Relaxed structures from a DFT study of Te on P's site at the antiphase boundary on (110) in GaP (F-43m); after sliding sideways from the ideal structure

They can include metastable forms, forms that only their symmetry keeps from distorting, and reference structures, such as a clean host or a free molecule. Many lattices were held, and may come from another functional. Learned potentials proposed many of the starting structures, and made any amorphous part.

A periodic cell with the fault and a point defect at one site (108 Ga, 107 P and 1 Te atoms, charge +1), relaxed in r2SCAN:
216
Lattice="0 10.9329 0 -11.5961 0 0 0 0 34.8195" pbc="T T T"
Ga -5.799 2.944 0.928
Ga -1.933 2.944 0.928
Ga -9.664 2.952 0.89
P -7.73 4.313 0.92
P -3.866 4.302 0.917
P -0.002 4.313 0.92
Ga -9.664 8.418 0.934
Ga -5.792 8.42 0.925
Ga -1.94 8.42 0.925
P -7.73 9.78 0.921
P -3.866 9.788 0.919
P -0.002 9.78 0.921
Ga -7.714 0.211 2.836
Ga -3.866 0.2 2.849
Ga -0.018 0.21 2.837
P -9.664 1.566 2.832
Ga -7.717 5.707 2.817
Ga -3.866 5.66 2.832
Ga -0.016 5.707 2.818
P -5.792 1.577 2.884
P -1.94 1.577 2.884
P -5.779 7.047 2.868
P -1.953 7.046 2.868
P -9.664 7.051 2.885
Ga -9.664 3.128 4.578
P -7.714 9.751 4.745
P -0.018 9.751 4.746
Ga -5.79 2.956 4.807
Ga -1.942 2.956 4.807
P -3.866 4.323 4.775
P -7.696 4.364 4.755
P -0.036 4.364 4.756
Ga -9.664 8.408 4.834
Ga -5.778 8.392 4.815
Ga -1.954 8.392 4.815
P -3.866 9.782 4.782
Te -9.664 1.487 6.731
Ga -3.866 0.077 6.804
P -5.762 1.526 6.753
P -1.97 1.526 6.753
Ga -3.866 5.539 6.801
Ga -11.594 5.553 6.804
Ga -7.734 5.553 6.804
P -9.664 6.971 6.761
P -5.795 6.963 6.763
P -1.937 6.963 6.763
Ga -7.489 10.846 6.8
Ga -0.242 10.846 6.801
P -5.798 2.582 8.697
P -1.934 2.582 8.697
Ga -7.695 4.047 8.686
Ga -3.866 4.007 8.658
Ga -0.036 4.047 8.686
P -5.775 8.021 8.708
P -1.957 8.021 8.707
P -9.664 8.051 8.689
Ga -7.704 9.421 8.709
Ga -0.028 9.421 8.71
Ga -3.866 9.47 8.661
P -9.664 2.7 8.901
Ga -5.793 1.135 10.628
Ga -1.94 1.136 10.628
Ga -9.664 6.611 10.633
Ga -5.777 6.6 10.648
Ga -1.955 6.6 10.648
Ga -9.664 1.122 10.704
P -3.866 5.222 10.681
P -7.72 5.266 10.694
P -0.012 5.266 10.694
P -7.727 10.709 10.678
P -3.866 10.705 10.671
P -0.005 10.709 10.678
P -9.664 2.528 12.598
P -5.801 2.517 12.557
P -1.931 2.517 12.557
Ga -7.726 3.889 12.61
Ga -3.866 3.876 12.609
Ga -0.006 3.889 12.61
P -9.664 7.992 12.559
P -5.792 7.993 12.564
P -1.94 7.993 12.564
Ga -7.729 9.351 12.608
Ga -3.866 9.362 12.609
Ga -0.003 9.351 12.609
Ga -9.664 1.152 14.535
Ga -5.801 1.154 14.51
Ga -1.931 1.154 14.51
P -7.73 5.259 14.521
P -3.866 5.254 14.517
P -0.003 5.259 14.521
Ga -9.664 6.62 14.507
Ga -5.796 6.621 14.51
Ga -1.936 6.621 14.51
P -7.731 10.722 14.521
P -3.866 10.728 14.521
P -0.001 10.722 14.521
P -5.799 2.523 16.44
P -1.932 2.524 16.44
Ga -7.73 3.89 16.448
Ga -3.866 3.888 16.446
Ga -0.001 3.89 16.448
P -9.664 7.988 16.439
P -5.797 7.989 16.442
P -1.935 7.989 16.442
Ga -7.73 9.352 16.447
Ga -3.866 9.356 16.446
Ga -0.001 9.352 16.447
P -9.664 2.526 16.456
Ga -9.664 1.154 18.393
Ga -5.799 1.155 18.383
Ga -1.933 1.155 18.383
P -7.73 5.26 18.363
P -3.866 5.258 18.362
P -0.001 5.26 18.363
Ga -9.664 6.622 18.383
Ga -5.797 6.622 18.385
Ga -1.934 6.622 18.385
P -7.732 10.724 18.362
P -3.866 10.726 18.362
P -0.001 10.724 18.362
P -9.664 2.525 20.326
P -5.798 2.524 20.32
P -1.933 2.524 20.32
Ga -7.731 3.889 20.284
Ga -3.866 3.888 20.283
Ga -0.001 3.889 20.284
P -9.664 7.991 20.32
P -5.798 7.991 20.321
P -1.934 7.991 20.321
Ga -7.731 9.354 20.284
Ga -3.865 9.356 20.284
Ga -0.001 9.354 20.284
P -7.731 5.249 22.199
P -3.866 5.249 22.199
P -0.001 5.25 22.199
P -7.731 10.715 22.199
P -3.866 10.716 22.199
P 0 10.715 22.199
Ga -9.664 1.139 22.257
Ga -5.798 1.139 22.254
Ga -1.933 1.139 22.255
Ga -9.664 6.606 22.254
Ga -5.798 6.606 22.255
Ga -1.933 6.606 22.255
P -9.664 2.595 24.168
P -5.799 2.595 24.167
P -1.933 2.595 24.167
Ga -7.731 4.011 24.208
Ga -3.866 4.01 24.208
Ga 0 4.011 24.208
P -9.664 8.061 24.168
P -5.798 8.061 24.168
P -1.934 8.061 24.168
Ga -7.731 9.476 24.208
Ga -3.866 9.477 24.208
Ga -0.001 9.476 24.208
Ga -7.731 0.092 26.048
Ga -3.866 0.093 26.048
Ga -0.001 0.092 26.048
Ga -7.731 5.559 26.048
Ga -3.866 5.558 26.048
Ga -0.001 5.559 26.048
P -9.664 1.507 26.089
P -5.799 1.508 26.09
P -1.933 1.508 26.09
P -9.664 6.975 26.09
P -5.798 6.974 26.09
P -1.934 6.974 26.09
Ga -9.664 2.964 27.997
Ga -5.799 2.963 28.001
Ga -1.933 2.963 28.001
Ga -9.664 8.43 28.001
Ga -5.798 8.43 28
Ga -1.934 8.43 28
P -7.731 4.321 28.058
P -3.866 4.32 28.059
P 0 4.321 28.058
P -7.731 9.787 28.059
P -3.866 9.788 28.059
P -0.001 9.787 28.058
P -9.664 1.578 29.931
P -5.799 1.58 29.938
P -1.933 1.58 29.938
P -9.664 7.047 29.939
P -5.797 7.046 29.937
P -1.934 7.046 29.937
Ga -7.731 0.214 29.973
Ga -3.866 0.216 29.974
Ga -0.001 0.214 29.973
Ga -7.731 5.684 29.972
Ga -3.866 5.681 29.972
Ga -0.001 5.684 29.972
Ga -9.664 2.951 31.859
Ga -5.799 2.951 31.872
Ga -1.932 2.951 31.872
P -7.731 4.314 31.895
P -3.866 4.312 31.897
P 0 4.314 31.895
Ga -9.664 8.414 31.875
Ga -5.797 8.415 31.872
Ga -1.935 8.414 31.872
P -7.731 9.776 31.896
P -3.866 9.78 31.898
P -0.001 9.776 31.896
Ga -7.729 0.213 33.809
Ga -3.866 0.22 33.81
Ga -0.002 0.213 33.809
P -9.664 1.576 33.796
P -5.8 1.581 33.816
P -1.931 1.581 33.816
Ga -7.73 5.684 33.81
Ga -3.866 5.68 33.813
Ga -0.002 5.683 33.81
P -9.664 7.048 33.823
P -5.797 7.048 33.817
P -1.935 7.048 33.818

A periodic cell with the fault and a point defect at one site (108 Ga, 107 P and 1 Te atoms, charge +1), relaxed in r2SCAN:
216
Lattice="0 10.9329 0 -11.5961 0 0 0 0 34.8195" pbc="T T T"
Ga -9.649 2.943 0.933
Ga -5.799 2.933 0.941
Ga -1.95 2.943 0.933
P -7.726 4.307 0.922
P -3.872 4.308 0.922
P -0.001 4.299 0.881
Ga -9.65 8.433 0.915
Ga -5.799 8.39 0.93
Ga -1.949 8.433 0.914
P -7.713 9.774 0.909
P -3.885 9.775 0.909
P -0.001 9.78 0.925
Ga -0.002 5.835 2.632
Ga -7.71 0.177 2.839
Ga -3.888 0.177 2.839
Ga -7.726 5.666 2.836
Ga -3.873 5.667 2.836
Ga -0.001 0.192 2.858
P -9.645 1.54 2.867
P -1.953 1.54 2.866
P -5.799 1.574 2.897
P -5.8 7.039 2.897
P -9.632 7.081 2.876
P -1.967 7.081 2.875
Ga -9.444 2.79 4.848
Ga -2.153 2.79 4.847
Ga -5.799 2.95 4.84
P -7.701 4.337 4.789
P -3.896 4.337 4.789
Te -0.001 4.315 4.784
Ga -9.663 8.434 4.842
Ga -5.799 8.411 4.842
Ga -1.934 8.434 4.842
P -7.725 9.781 4.785
P -3.872 9.78 4.785
P -0.001 9.784 4.787
Ga -7.7 0.051 6.822
Ga -3.896 0.051 6.822
Ga 0 0.062 6.811
P -9.644 1.456 6.799
P -5.798 1.507 6.766
P -1.953 1.457 6.798
Ga -7.728 5.549 6.827
Ga -3.869 5.549 6.827
P -9.64 7.009 6.79
P -5.798 6.972 6.771
P -1.957 7.009 6.79
Ga 0 5.694 7.037
P -9.654 2.587 8.698
P -5.798 2.586 8.696
P -1.942 2.587 8.697
Ga -7.723 4.007 8.669
Ga -3.872 4.008 8.669
Ga 0 3.984 8.719
P -5.798 8.036 8.71
P -9.65 8.08 8.722
P -1.945 8.08 8.722
Ga -7.707 9.472 8.685
Ga -3.888 9.472 8.685
Ga 0 9.482 8.68
Ga -9.661 1.141 10.634
Ga -5.797 1.148 10.633
Ga -1.934 1.141 10.634
Ga -9.659 6.606 10.635
Ga -5.797 6.594 10.634
Ga -1.936 6.606 10.635
P -7.732 5.241 10.675
P -3.863 5.241 10.675
P 0.001 5.247 10.702
P -7.725 10.721 10.679
P -3.869 10.721 10.679
P 0.001 10.721 10.679
P -9.662 2.525 12.56
P -5.797 2.529 12.559
P -1.932 2.525 12.559
Ga -7.731 3.889 12.605
Ga -3.863 3.889 12.605
Ga 0.001 3.887 12.622
P -9.662 7.993 12.558
P -5.797 7.99 12.553
P -1.933 7.993 12.558
Ga -7.728 9.357 12.602
Ga -3.866 9.357 12.602
Ga 0.001 9.356 12.602
Ga -9.662 1.154 14.506
Ga -5.798 1.157 14.504
Ga -1.933 1.154 14.505
P -7.73 5.261 14.515
P -3.864 5.261 14.515
P 0.001 5.262 14.526
Ga -9.662 6.625 14.507
Ga -5.797 6.624 14.503
Ga -1.933 6.625 14.507
P -7.729 10.725 14.516
P -3.866 10.725 14.516
P 0.001 10.725 14.516
P -9.663 2.525 16.437
P -5.798 2.526 16.436
P -1.933 2.525 16.437
Ga -7.73 3.891 16.441
Ga -3.865 3.891 16.441
Ga 0 3.89 16.447
P -9.663 7.993 16.438
P -5.798 7.991 16.437
P -1.933 7.993 16.438
Ga -7.73 9.357 16.442
Ga -3.866 9.357 16.442
Ga 0 9.357 16.442
Ga -9.663 1.157 18.379
Ga -5.798 1.158 18.379
Ga -1.933 1.157 18.379
P -7.731 5.26 18.358
P -3.865 5.26 18.358
P 0 5.261 18.361
Ga -9.663 6.624 18.379
Ga -5.798 6.623 18.378
Ga -1.933 6.624 18.379
P -7.73 10.727 18.358
P -3.866 10.728 18.358
P 0 10.728 18.358
P -9.664 2.526 20.317
P -5.799 2.527 20.317
P -1.933 2.526 20.317
Ga -7.731 3.891 20.279
Ga -3.866 3.891 20.279
Ga 0 3.89 20.28
P -9.664 7.993 20.317
P -5.799 7.993 20.317
P -1.933 7.993 20.317
Ga -7.731 9.357 20.279
Ga -3.866 9.357 20.279
Ga 0 9.357 20.279
Ga -5.799 1.141 22.25
P -7.732 5.251 22.195
P -3.866 5.251 22.195
P -0.001 5.251 22.195
Ga -9.664 6.608 22.25
Ga -5.799 6.608 22.25
P -7.731 10.717 22.195
P -3.866 10.717 22.195
P -0.001 10.717 22.196
Ga -9.664 1.141 22.25
Ga -1.933 1.141 22.25
Ga -1.933 6.608 22.25
P -9.664 2.596 24.164
P -5.799 2.597 24.164
P -1.934 2.596 24.164
Ga -7.732 4.011 24.203
Ga -3.866 4.011 24.203
Ga -0.001 4.011 24.202
P -9.664 8.063 24.164
P -5.799 8.062 24.165
P -1.934 8.063 24.164
Ga -7.731 9.478 24.203
Ga -3.867 9.478 24.203
Ga -0.001 9.478 24.203
Ga -7.731 0.093 26.043
Ga -3.867 0.093 26.043
Ga -0.001 0.093 26.044
Ga -7.732 5.559 26.044
Ga -3.866 5.559 26.044
Ga -0.001 5.56 26.04
P -9.664 1.508 26.086
P -5.799 1.509 26.086
P -1.934 1.508 26.087
P -9.664 6.975 26.086
P -5.799 6.974 26.087
P -1.934 6.975 26.086
Ga -9.664 2.962 27.997
Ga -5.799 2.963 27.997
Ga -1.934 2.962 27.997
P -0.001 4.319 28.05
Ga -9.664 8.43 27.995
Ga -5.799 8.429 27.997
Ga -1.934 8.43 27.995
P -7.732 4.32 28.056
P -3.867 4.32 28.056
P -7.731 9.787 28.054
P -3.867 9.787 28.054
P -0.001 9.787 28.056
P -9.664 1.576 29.935
P -5.799 1.579 29.936
P -1.934 1.576 29.935
P -9.665 7.046 29.934
P -5.799 7.045 29.936
P -1.934 7.046 29.934
Ga -7.731 0.213 29.968
Ga -3.868 0.213 29.968
Ga -0.001 0.212 29.971
Ga -7.733 5.681 29.969
Ga -3.866 5.681 29.969
Ga -0.001 5.682 29.959
Ga -9.663 2.944 31.869
Ga -5.8 2.95 31.869
Ga -1.936 2.944 31.869
P -7.734 4.309 31.893
P -3.865 4.309 31.893
P -0.002 4.306 31.876
Ga -9.664 8.414 31.869
Ga -5.8 8.412 31.871
Ga -1.935 8.414 31.869
P -7.731 9.777 31.894
P -3.868 9.777 31.894
P -0.001 9.777 31.899
Ga -7.726 0.217 33.806
Ga -3.873 0.217 33.806
Ga -0.001 0.214 33.814
P -9.664 1.579 33.82
P -5.8 1.586 33.816
P -1.935 1.578 33.819
Ga -7.733 5.675 33.808
Ga -3.866 5.675 33.808
Ga -0.001 5.68 33.776
P -9.664 7.045 33.816
P -5.799 7.036 33.814
P -1.935 7.045 33.815

A periodic cell with the fault and a point defect at one site (108 Ga, 107 P and 1 Te atoms, charge +1), relaxed in r2SCAN:
216
Lattice="0 10.9329 0 -11.5961 0 0 0 0 34.8195" pbc="T T T"
Ga -9.664 3.09 0.724
Ga -5.791 2.928 0.932
Ga -1.94 2.928 0.932
P -7.698 4.341 0.915
P -3.866 4.302 0.933
P -0.034 4.341 0.915
Ga -9.664 8.384 0.949
Ga -5.776 8.372 0.932
Ga -1.955 8.372 0.931
P -7.714 9.732 0.898
P -0.018 9.732 0.897
P -3.866 9.768 0.933
Ga -7.517 0.038 2.86
Ga -0.215 0.037 2.86
Ga -3.866 0.191 2.865
Te -9.664 1.575 2.915
P -5.768 1.586 2.905
P -1.964 1.585 2.905
Ga -7.731 5.682 2.863
Ga -3.866 5.659 2.863
Ga 0 5.682 2.863
P -9.664 7.04 2.905
P -5.792 7.035 2.903
P -1.939 7.035 2.903
P -3.866 4.315 4.795
P -7.697 4.356 4.813
P -0.035 4.356 4.813
P -7.711 9.745 4.829
P -0.02 9.745 4.829
P -3.866 9.779 4.797
Ga -5.792 2.948 4.87
Ga -1.94 2.948 4.87
Ga -9.663 8.404 4.852
Ga -5.777 8.389 4.868
Ga -1.955 8.389 4.868
Ga -9.664 3.123 5.084
Ga -7.72 0.093 6.826
Ga -3.866 0.077 6.818
Ga -0.012 0.093 6.826
P -9.664 1.512 6.821
P -5.793 1.505 6.779
P -1.938 1.504 6.779
Ga -3.866 5.534 6.828
Ga -7.716 5.573 6.843
Ga -0.015 5.573 6.843
P -9.664 6.974 6.78
P -5.783 6.968 6.794
P -1.949 6.969 6.794
P -9.664 2.596 8.739
P -5.8 2.59 8.704
P -1.932 2.59 8.704
Ga -7.73 4.011 8.678
Ga -3.866 4 8.674
Ga -0.002 4.011 8.678
P -9.664 8.062 8.701
P -5.794 8.068 8.708
P -1.937 8.068 8.708
Ga -11.594 9.478 8.672
Ga -7.734 9.478 8.672
Ga -3.866 9.484 8.675
Ga -9.664 1.137 10.65
Ga -5.8 1.142 10.631
Ga -1.932 1.142 10.631
Ga -9.664 6.61 10.629
Ga -5.796 6.612 10.63
Ga -1.935 6.612 10.63
P -7.729 5.255 10.677
P -3.866 5.251 10.671
P -0.002 5.255 10.676
P -7.731 10.715 10.676
P -3.866 10.721 10.677
P -0.001 10.715 10.676
P -9.664 2.531 12.563
P -5.799 2.53 12.553
P -1.933 2.53 12.553
Ga -7.73 3.894 12.601
Ga -3.866 3.894 12.597
Ga -0.002 3.894 12.601
P -9.664 7.994 12.554
P -5.797 7.995 12.556
P -1.935 7.995 12.556
Ga -7.73 9.356 12.6
Ga -3.866 9.36 12.6
Ga -0.001 9.356 12.6
Ga -9.664 1.16 14.505
Ga -5.799 1.16 14.5
Ga -1.933 1.16 14.5
P -7.731 5.264 14.514
P -3.866 5.262 14.512
P -0.001 5.264 14.514
Ga -9.664 6.626 14.501
Ga -5.798 6.626 14.502
Ga -1.934 6.626 14.502
P -7.731 10.729 14.512
P -3.866 10.731 14.513
P -0.001 10.729 14.512
P -9.664 2.528 16.437
P -5.799 2.528 16.434
P -1.933 2.528 16.434
Ga -7.731 3.893 16.438
Ga -3.866 3.892 16.437
Ga -0.001 3.893 16.437
P -9.664 7.995 16.434
P -5.798 7.995 16.434
P -1.934 7.995 16.434
Ga -7.731 9.36 16.436
Ga -3.866 9.36 16.437
Ga -0.001 9.36 16.436
Ga -9.664 1.159 18.375
Ga -5.799 1.16 18.373
Ga -1.933 1.16 18.373
P -7.731 5.263 18.355
P -3.866 5.263 18.354
P -0.001 5.263 18.355
Ga -9.664 6.626 18.373
Ga -5.798 6.626 18.374
Ga -1.934 6.626 18.374
P -7.731 10.729 18.355
P -3.866 10.73 18.355
P -0.001 10.729 18.355
P -9.664 2.528 20.313
P -5.798 2.528 20.313
P -1.933 2.528 20.313
Ga -7.731 3.892 20.273
Ga -3.866 3.892 20.273
Ga 0 3.892 20.273
P -9.664 7.995 20.313
P -5.798 7.995 20.313
P -1.933 7.995 20.313
Ga -7.731 9.358 20.273
Ga -3.866 9.359 20.273
Ga -0.001 9.358 20.273
Ga -9.664 1.142 22.243
Ga -5.799 1.142 22.244
Ga -1.933 1.142 22.244
P -7.731 5.252 22.192
P -3.866 5.251 22.192
P 0 5.252 22.191
Ga -9.664 6.609 22.244
Ga -5.798 6.608 22.244
Ga -1.933 6.608 22.244
P -7.731 10.718 22.191
P -3.866 10.718 22.191
P 0 10.718 22.191
P -9.664 2.596 24.157
P -5.798 2.595 24.161
P -1.933 2.595 24.161
Ga -7.731 4.011 24.197
Ga -3.866 4.01 24.197
Ga 0 4.011 24.197
P -9.664 8.062 24.161
P -5.798 8.062 24.16
P -1.933 8.062 24.16
Ga -7.731 9.477 24.197
Ga -3.866 9.478 24.197
Ga -0.001 9.477 24.197
Ga -7.731 0.091 26.039
Ga -3.866 0.091 26.04
Ga -0.001 0.091 26.039
Ga -7.731 5.558 26.038
Ga -3.866 5.557 26.039
Ga -0.001 5.558 26.038
P -9.664 1.507 26.078
P -5.798 1.507 26.082
P -1.933 1.507 26.082
P -9.664 6.973 26.082
P -5.798 6.973 26.081
P -1.934 6.973 26.081
Ga -9.664 2.963 27.981
Ga -5.799 2.961 27.991
Ga -1.932 2.961 27.991
Ga -9.664 8.425 27.993
Ga -5.797 8.426 27.991
Ga -1.934 8.426 27.991
P -7.731 4.319 28.051
P -3.866 4.318 28.052
P 0 4.319 28.051
P -7.731 9.781 28.051
P -3.866 9.784 28.052
P 0 9.782 28.051
P -9.664 1.57 29.912
P -5.8 1.574 29.929
P -1.931 1.574 29.929
P -9.664 7.042 29.935
P -5.797 7.041 29.931
P -1.934 7.042 29.931
Ga -7.729 0.207 29.963
Ga -3.866 0.213 29.964
Ga -0.002 0.208 29.963
Ga -7.73 5.678 29.965
Ga -3.865 5.675 29.966
Ga -0.001 5.678 29.965
Ga -9.664 2.944 31.832
Ga -5.799 2.938 31.864
Ga -1.932 2.938 31.864
P -7.73 4.305 31.891
P -3.866 4.296 31.887
P -0.001 4.305 31.891
Ga -9.664 8.41 31.87
Ga -5.792 8.412 31.863
Ga -1.939 8.412 31.863
P -7.73 9.772 31.893
P -3.866 9.779 31.891
P -0.002 9.772 31.893
Ga -7.715 0.207 33.808
Ga -3.866 0.196 33.818
Ga -0.016 0.206 33.808
P -9.664 1.562 33.772
P -5.793 1.573 33.817
P -1.939 1.573 33.817
Ga -7.716 5.694 33.794
Ga -3.866 5.651 33.806
Ga -0.015 5.694 33.794
P -9.664 7.042 33.817
P -5.78 7.038 33.803
P -1.951 7.038 33.803

A periodic cell with the fault and a point defect at one site (108 Ga, 107 P and 1 Te atoms, charge +1), relaxed in r2SCAN:
216
Lattice="0 10.9329 0 -11.5961 0 0 0 0 34.8195" pbc="T T T"
P -7.702 4.317 0.941
P -3.897 4.317 0.941
Te -0.001 4.308 0.941
P -7.725 9.765 0.941
P -3.873 9.765 0.941
P -0.001 9.77 0.942
Ga -9.451 2.771 0.961
Ga -2.146 2.771 0.961
Ga -5.799 2.924 0.958
Ga -9.664 8.414 0.959
Ga -5.799 8.389 0.958
Ga -1.934 8.414 0.959
Ga -7.708 0.171 2.89
Ga -3.89 0.171 2.889
Ga -0.001 0.186 2.874
P -9.645 1.533 2.945
P -1.953 1.532 2.945
P -5.799 1.57 2.912
Ga -7.724 5.662 2.89
Ga -3.874 5.663 2.89
P -5.799 7.037 2.913
P -9.629 7.079 2.933
P -1.969 7.079 2.933
Ga -0.001 5.83 3.101
P -7.726 4.316 4.806
P -3.872 4.316 4.806
P -7.711 9.782 4.822
P -3.886 9.783 4.822
P -0.001 9.786 4.806
Ga -5.799 2.947 4.861
Ga -9.647 2.956 4.869
Ga -1.95 2.956 4.869
P -0.001 4.304 4.85
Ga -9.648 8.447 4.886
Ga -5.799 8.402 4.873
Ga -1.95 8.448 4.886
Ga -7.724 0.094 6.832
Ga -3.872 0.094 6.832
Ga 0 0.09 6.823
P -9.663 1.505 6.777
P -5.798 1.513 6.782
P -1.934 1.506 6.778
Ga -7.734 5.552 6.827
Ga -3.863 5.552 6.827
P -9.663 6.975 6.781
P -5.798 6.962 6.783
P -1.934 6.975 6.781
Ga 0 5.56 6.86
P -9.663 2.592 8.702
P -5.798 2.6 8.704
P -1.933 2.592 8.702
Ga -7.733 4.01 8.671
Ga -3.863 4.01 8.671
Ga 0 4.006 8.688
P -9.663 8.062 8.704
P -5.798 8.059 8.7
P -1.933 8.062 8.704
Ga -7.73 9.477 8.67
Ga -3.866 9.477 8.67
Ga 0 9.477 8.667
Ga -9.663 1.139 10.625
Ga -5.798 1.143 10.624
Ga -1.933 1.14 10.625
Ga -9.663 6.609 10.626
Ga -5.798 6.609 10.624
Ga -1.932 6.609 10.626
P -7.731 5.252 10.672
P -3.864 5.252 10.672
P 0.001 5.252 10.683
P -7.729 10.717 10.673
P -3.866 10.717 10.673
P 0 10.717 10.671
P -9.662 2.528 12.55
P -5.797 2.529 12.551
P -1.932 2.528 12.55
Ga -7.73 3.892 12.594
Ga -3.864 3.892 12.594
Ga 0.001 3.891 12.601
P -9.662 7.996 12.552
P -5.797 7.994 12.55
P -1.932 7.996 12.551
Ga -7.729 9.359 12.595
Ga -3.865 9.359 12.595
Ga 0.001 9.359 12.594
Ga -9.662 1.159 14.495
Ga -5.797 1.16 14.495
Ga -1.932 1.159 14.495
P -11.595 5.263 14.512
P -7.73 5.263 14.509
P -3.864 5.263 14.509
Ga -9.662 6.626 14.496
Ga -5.797 6.626 14.495
Ga -1.932 6.626 14.496
P -11.595 10.73 14.509
P -7.729 10.729 14.51
P -3.865 10.729 14.509
P -9.662 2.528 16.43
P -5.797 2.528 16.43
P -1.932 2.528 16.43
Ga -11.595 3.893 16.433
Ga -7.73 3.893 16.432
Ga -3.864 3.893 16.432
P -9.662 7.995 16.43
P -5.797 7.994 16.43
P -1.931 7.995 16.43
Ga -11.595 9.36 16.431
Ga -7.729 9.36 16.432
Ga -3.864 9.36 16.432
Ga -9.662 1.159 18.368
Ga -5.797 1.16 18.368
Ga -1.932 1.159 18.368
P -11.595 5.263 18.351
P -7.73 5.263 18.351
P -3.864 5.263 18.351
Ga -9.662 6.626 18.368
Ga -5.797 6.626 18.368
Ga -1.932 6.626 18.368
P -11.595 10.729 18.351
P -7.729 10.729 18.351
P -3.865 10.729 18.351
P -9.662 2.528 20.309
P -5.797 2.529 20.309
P -1.932 2.528 20.309
Ga -7.73 3.893 20.268
Ga -3.864 3.893 20.268
Ga 0.001 3.892 20.267
P -9.662 7.995 20.309
P -5.797 7.995 20.31
P -1.932 7.995 20.309
Ga -7.73 9.359 20.269
Ga -3.865 9.359 20.268
Ga 0.001 9.359 20.269
Ga -9.662 1.142 22.239
Ga -5.797 1.143 22.239
Ga -1.932 1.142 22.239
P -7.73 5.252 22.188
P -3.864 5.252 22.188
P 0.001 5.252 22.184
Ga -9.663 6.609 22.238
Ga -5.797 6.608 22.239
Ga -1.932 6.609 22.238
P -7.73 10.719 22.188
P -3.865 10.719 22.188
P 0.001 10.719 22.189
P -9.663 2.596 24.158
P -5.798 2.597 24.157
P -1.933 2.596 24.158
Ga -7.731 4.012 24.193
Ga -3.865 4.012 24.193
Ga 0 4.011 24.187
P -9.663 8.064 24.156
P -5.798 8.062 24.157
P -1.933 8.064 24.156
Ga -7.73 9.478 24.192
Ga -3.866 9.478 24.192
Ga 0 9.478 24.193
Ga -7.729 0.091 26.033
Ga -3.867 0.091 26.033
Ga 0 0.09 26.036
Ga -7.732 5.559 26.034
Ga -3.865 5.559 26.034
Ga 0 5.561 26.022
P -9.663 1.505 26.079
P -5.798 1.509 26.079
P -1.933 1.505 26.079
P -9.664 6.976 26.078
P -5.798 6.974 26.08
P -1.933 6.976 26.078
Ga -9.662 2.958 27.986
Ga -5.799 2.965 27.986
Ga -1.935 2.958 27.986
P -7.733 4.318 28.047
P -3.864 4.318 28.047
P -0.001 4.314 28.029
Ga -9.663 8.43 27.986
Ga -5.799 8.427 27.989
Ga -1.934 8.43 27.986
P -7.73 9.786 28.049
P -3.867 9.786 28.048
P -0.001 9.787 28.053
P -9.663 1.576 29.933
P -5.799 1.584 29.928
P -1.935 1.576 29.933
Ga -0.001 5.679 29.927
P -9.663 7.043 29.927
P -5.799 7.032 29.924
P -1.935 7.043 29.928
Ga -7.725 0.215 29.959
Ga -3.873 0.215 29.959
Ga -0.001 0.213 29.966
Ga -7.733 5.673 29.96
Ga -3.865 5.673 29.961
P -0.001 4.296 31.848
Ga -9.649 8.43 31.85
Ga -9.649 2.941 31.869
Ga -5.799 2.931 31.875
Ga -1.949 2.941 31.868
P -7.726 4.305 31.893
P -3.872 4.305 31.893
Ga -5.799 8.386 31.862
Ga -1.949 8.43 31.85
P -7.713 9.771 31.878
P -3.885 9.771 31.878
P -0.001 9.775 31.893
Ga -0.001 5.83 33.602
Ga -7.709 0.171 33.811
Ga -3.889 0.171 33.811
Ga -0.001 0.186 33.827
P -9.645 1.535 33.798
P -1.953 1.535 33.798
P -5.799 1.569 33.828
Ga -7.725 5.663 33.809
Ga -3.873 5.663 33.81
P -5.799 7.037 33.827
P -9.631 7.079 33.809
P -1.968 7.079 33.809
